Relaxed structures from a DFT study of Al(CH2CHCH2)Cl adsorbed on Al/Ni-terminated NiAl(110)

They can include metastable forms and reference structures, such as a clean host or a free molecule. Learned potentials proposed many of the starting structures, and made any amorphous part.

A slab (Al33C3ClH5Ni32), relaxed in rev-vdW-DF2 with the first 32 atoms held:
74
Lattice="9.9787 0 0 -3.3262 9.408 0 0 0 22.5" pbc="T T F"
Ni 0 0 6
Al 2.495 0 6
Ni 4.989 0 6
Al 7.484 0 6
Al -0.832 2.352 6
Ni 1.663 2.352 6
Al 4.158 2.352 6
Ni 6.652 2.352 6
Ni -1.663 4.704 6
Al 0.832 4.704 6
Ni 3.326 4.704 6
Al 5.821 4.704 6
Al -2.495 7.056 6
Ni 0 7.056 6
Al 2.495 7.056 6
Ni 4.989 7.056 6
Al 0.832 1.176 8.037
Ni 3.326 1.176 8.037
Al 5.821 1.176 8.037
Ni 8.316 1.176 8.037
Ni 0 3.528 8.037
Al 2.495 3.528 8.037
Ni 4.989 3.528 8.037
Al 7.484 3.528 8.037
Al -0.832 5.88 8.037
Ni 1.663 5.88 8.037
Al 4.158 5.88 8.037
Ni 6.653 5.88 8.037
Ni -1.663 8.232 8.037
Al 0.832 8.232 8.037
Ni 3.326 8.232 8.037
Al 5.821 8.232 8.037
Ni 4.991 0.017 10.049
Al -0.832 2.359 10.043
Al 4.158 2.36 10.029
Al 0.82 4.713 10.046
Ni 3.332 4.702 10.029
Ni 8.304 4.707 10.03
Ni 4.992 7.045 10.034
Ni 0 7.063 10.035
Al 2.493 7.057 10.042
Al 4.17 9.398 10.049
Ni 0.017 0.018 10.056
Ni 1.661 2.329 10.059
Ni 6.633 2.347 10.054
Al 5.816 4.697 10.081
Al -2.496 7.06 10.067
Al -0.833 9.399 10.055
Ni 8.357 1.181 11.945
Ni 3.353 1.201 11.971
Ni -0.021 3.531 11.962
Ni 4.92 3.462 12.048
Ni 1.654 5.915 11.969
Ni 6.654 5.884 11.993
Ni 3.337 8.195 11.958
Ni -1.656 8.251 11.991
Al 7.463 3.532 12.146
Al 2.44 3.584 12.076
Al 5.902 1.12 12.194
Al -0.838 5.89 12.157
Al 4.161 5.858 12.172
Al 5.829 8.226 12.151
Al 0.829 8.251 12.167
Al 0.866 1.193 12.362
Al 4.033 2.22 14.017
H -0.006 2.663 14.728
H 9.621 0.844 14.839
C 0.381 1.648 14.845
Cl 5.818 1.25 14.944
C 1.642 1.434 15.325
H 1.937 0.396 15.525
C 2.673 2.45 15.514
H 2.277 3.476 15.516
H 3.284 2.264 16.411

A slab (Al33C3ClH5Ni32), relaxed in rev-vdW-DF2 with the first 32 atoms held:
74
Lattice="9.9787 0 0 -3.3262 9.408 0 0 0 22.5" pbc="T T F"
Ni 0 0 6
Al 2.495 0 6
Ni 4.989 0 6
Al 7.484 0 6
Al -0.832 2.352 6
Ni 1.663 2.352 6
Al 4.158 2.352 6
Ni 6.652 2.352 6
Ni -1.663 4.704 6
Al 0.832 4.704 6
Ni 3.326 4.704 6
Al 5.821 4.704 6
Al -2.495 7.056 6
Ni 0 7.056 6
Al 2.495 7.056 6
Ni 4.989 7.056 6
Al 0.832 1.176 8.037
Ni 3.326 1.176 8.037
Al 5.821 1.176 8.037
Ni 8.316 1.176 8.037
Ni 0 3.528 8.037
Al 2.495 3.528 8.037
Ni 4.989 3.528 8.037
Al 7.484 3.528 8.037
Al -0.832 5.88 8.037
Ni 1.663 5.88 8.037
Al 4.158 5.88 8.037
Ni 6.653 5.88 8.037
Ni -1.663 8.232 8.037
Al 0.832 8.232 8.037
Ni 3.326 8.232 8.037
Al 5.821 8.232 8.037
Ni 5 0.004 10.032
Ni 1.648 2.348 10.046
Ni 6.654 2.349 10.024
Al 9.14 2.35 10.031
Al 4.156 2.353 10.044
Ni 3.321 4.701 10.036
Al 5.809 4.71 10.043
Ni 4.981 7.066 10.027
Al 7.476 7.054 10.043
Al -0.819 9.4 10.048
Ni -0.006 0.019 10.051
Al 7.489 0.008 10.085
Ni -1.637 4.714 10.069
Al 0.841 4.709 10.056
Ni -0.013 7.032 10.06
Al 2.49 7.057 10.066
Ni -1.655 8.188 11.945
Ni 3.363 1.177 11.96
Ni 8.358 1.265 12.05
Ni 0.001 3.49 11.975
Ni 4.957 3.527 11.969
Ni 1.652 5.868 11.991
Ni 6.644 5.893 11.957
Ni 3.325 8.228 11.993
Al 7.416 3.553 12.075
Al 0.843 8.232 12.141
Al 0.91 1.114 12.175
Al 5.845 1.18 12.171
Al 2.48 3.52 12.174
Al 4.15 5.884 12.158
Al 5.813 8.241 12.152
Al -0.832 5.84 12.385
Al -0.697 2.554 14.027
H -1.293 7.149 14.676
C -0.868 6.152 14.822
Cl 0.617 1.065 15.017
H 7.21 5.247 14.962
H 0.202 6.102 15.041
C -1.694 5.1 15.127
C -1.268 3.781 15.554
H 7.932 3.228 16.099
H -0.331 3.792 16.133

A slab (Al33C3ClH5Ni32), relaxed in rev-vdW-DF2 with the first 32 atoms held:
74
Lattice="9.9787 0 0 -3.3262 9.408 0 0 0 22.5" pbc="T T F"
Ni 0 0 6
Al 2.495 0 6
Ni 4.989 0 6
Al 7.484 0 6
Al -0.832 2.352 6
Ni 1.663 2.352 6
Al 4.158 2.352 6
Ni 6.652 2.352 6
Ni -1.663 4.704 6
Al 0.832 4.704 6
Ni 3.326 4.704 6
Al 5.821 4.704 6
Al -2.495 7.056 6
Ni 0 7.056 6
Al 2.495 7.056 6
Ni 4.989 7.056 6
Al 0.832 1.176 8.037
Ni 3.326 1.176 8.037
Al 5.821 1.176 8.037
Ni 8.316 1.176 8.037
Ni 0 3.528 8.037
Al 2.495 3.528 8.037
Ni 4.989 3.528 8.037
Al 7.484 3.528 8.037
Al -0.832 5.88 8.037
Ni 1.663 5.88 8.037
Al 4.158 5.88 8.037
Ni 6.653 5.88 8.037
Ni -1.663 8.232 8.037
Al 0.832 8.232 8.037
Ni 3.326 8.232 8.037
Al 5.821 8.232 8.037
Al 7.492 0.002 10.043
Al -0.82 2.346 10.043
Ni 1.668 2.355 10.036
Ni -1.665 4.708 10.024
Al 0.834 4.703 10.044
Ni 3.341 4.708 10.046
Al 5.828 4.706 10.031
Ni -0.011 7.053 10.032
Al 2.482 7.065 10.048
Ni -3.318 9.399 10.027
Al 2.499 0 10.066
Ni 5.002 0.024 10.06
Al 4.149 2.347 10.057
Ni 6.626 2.342 10.069
Ni 4.995 7.038 10.051
Al 7.478 7.048 10.085
Ni 3.319 8.277 11.945
Ni 3.337 1.188 11.991
Ni 8.323 1.163 11.957
Ni 0.033 3.53 11.969
Ni 4.988 3.567 11.975
Ni 1.625 5.88 11.96
Ni -1.662 8.236 11.993
Al 7.552 3.502 12.075
Ni 6.609 5.791 12.05
Al 0.821 8.232 12.141
Al 0.839 1.173 12.158
Al 2.509 3.537 12.174
Al -0.856 5.876 12.171
Al 4.078 5.943 12.175
Al 5.829 8.223 12.153
Al 5.82 1.217 12.387
Al 5.686 4.506 14.027
H 2.949 9.322 14.681
C 5.851 0.91 14.824
H 4.78 0.962 15.041
H 7.753 1.813 14.967
Cl 4.368 5.994 15.014
C 6.678 1.962 15.13
C 6.255 3.281 15.556
H 5.317 3.271 16.134
H 7.034 3.833 16.102

A slab (Al33C3ClH5Ni32), relaxed in rev-vdW-DF2 with the first 32 atoms held:
74
Lattice="9.9787 0 0 -3.3262 9.408 0 0 0 22.5" pbc="T T F"
Ni 0 0 6
Al 2.495 0 6
Ni 4.989 0 6
Al 7.484 0 6
Al -0.832 2.352 6
Ni 1.663 2.352 6
Al 4.158 2.352 6
Ni 6.652 2.352 6
Ni -1.663 4.704 6
Al 0.832 4.704 6
Ni 3.326 4.704 6
Al 5.821 4.704 6
Al -2.495 7.056 6
Ni 0 7.056 6
Al 2.495 7.056 6
Ni 4.989 7.056 6
Al 0.832 1.176 8.037
Ni 3.326 1.176 8.037
Al 5.821 1.176 8.037
Ni 8.316 1.176 8.037
Ni 0 3.528 8.037
Al 2.495 3.528 8.037
Ni 4.989 3.528 8.037
Al 7.484 3.528 8.037
Al -0.832 5.88 8.037
Ni 1.663 5.88 8.037
Al 4.158 5.88 8.037
Ni 6.653 5.88 8.037
Ni -1.663 8.232 8.037
Al 0.832 8.232 8.037
Ni 3.326 8.232 8.037
Al 5.821 8.232 8.037
Al 2.493 0.004 10.038
Al 7.485 0.01 10.041
Ni 1.669 2.35 10.03
Ni 6.634 2.353 10.03
Ni -1.666 4.717 10.03
Al 0.827 4.706 10.034
Ni 3.326 4.691 10.034
Ni 4.999 7.059 10.029
Ni -3.321 9.404 10.044
Al 4.152 2.346 10.077
Al 9.127 2.36 10.059
Al 5.818 4.706 10.067
Al 2.506 7.047 10.059
Al -2.492 7.059 10.07
Ni 0 7.079 10.067
Ni 1.644 9.399 10.065
Ni 3.261 1.122 12.039
Ni 8.284 1.162 11.991
Ni 4.986 3.53 11.995
Ni -0.002 3.569 11.963
Ni 1.66 5.83 11.955
Ni 6.651 5.883 11.994
Ni -1.633 8.294 12.025
Ni 3.373 8.25 11.95
Al 0.769 1.228 12.091
Al 7.477 3.538 12.147
Al 5.792 1.183 12.154
Al 2.498 3.505 12.175
Al -0.845 5.9 12.166
Al 4.157 5.881 12.158
Al 0.92 8.171 12.227
Al 5.846 8.226 12.169
Al -0.847 9.373 14.059
Cl 0.931 8.206 14.82
H 8.141 1.417 14.876
C 8.982 0.776 15.146
H 0.384 2.356 15.165
C 0.24 1.281 15.335
H 5.432 9.127 15.316
C 1.444 0.506 15.684
H -2.123 8.96 16.183
H 2.144 1.071 16.321

A slab (Al33C3ClH5Ni32), relaxed in rev-vdW-DF2 with the first 32 atoms held:
74
Lattice="9.9787 0 0 -3.3262 9.408 0 0 0 22.5" pbc="T T F"
Ni 0 0 6
Al 2.495 0 6
Ni 4.989 0 6
Al 7.484 0 6
Al -0.832 2.352 6
Ni 1.663 2.352 6
Al 4.158 2.352 6
Ni 6.652 2.352 6
Ni -1.663 4.704 6
Al 0.832 4.704 6
Ni 3.326 4.704 6
Al 5.821 4.704 6
Al -2.495 7.056 6
Ni 0 7.056 6
Al 2.495 7.056 6
Ni 4.989 7.056 6
Al 0.832 1.176 8.037
Ni 3.326 1.176 8.037
Al 5.821 1.176 8.037
Ni 8.316 1.176 8.037
Ni 0 3.528 8.037
Al 2.495 3.528 8.037
Ni 4.989 3.528 8.037
Al 7.484 3.528 8.037
Al -0.832 5.88 8.037
Ni 1.663 5.88 8.037
Al 4.158 5.88 8.037
Ni 6.653 5.88 8.037
Ni -1.663 8.232 8.037
Al 0.832 8.232 8.037
Ni 3.326 8.232 8.037
Al 5.821 8.232 8.037
Al 2.498 0 10.037
Ni 4.985 0.005 10.03
Ni 6.64 2.348 10.034
Ni -1.664 4.714 10.029
Al 0.841 4.708 10.041
Ni 3.334 4.687 10.03
Ni -0.006 7.059 10.044
Ni 5.002 7.058 10.031
Al 4.16 9.404 10.034
Ni 0.021 0.008 10.067
Ni 1.661 2.331 10.065
Al 4.154 2.345 10.078
Al 9.135 2.36 10.059
Al 5.824 4.702 10.067
Al 2.508 7.039 10.059
Al -2.494 7.059 10.069
Ni 3.296 1.096 12.04
Ni 8.269 1.157 11.955
Ni 4.993 3.526 11.995
Ni 0.001 3.578 11.95
Ni 1.66 5.847 11.991
Ni 6.656 5.88 11.994
Ni 3.364 8.242 11.963
Ni -1.617 8.28 12.022
Al 4.168 5.877 12.149
Al 0.901 8.191 12.088
Al 0.744 1.239 12.229
Al 5.798 1.171 12.175
Al 2.511 3.503 12.153
Al 7.485 3.529 12.158
Al -0.846 5.902 12.17
Al 5.843 8.226 12.166
Al -0.862 9.374 14.057
Cl 0.776 1.262 14.817
H 1.882 5.738 14.885
C 1.008 6.334 15.152
H 2.07 8.143 15.173
H 0.074 5.789 15.319
C 1.095 7.667 15.339
C -0.021 8.566 15.684
H -0.851 8.036 16.182
H 3.619 0.001 16.32
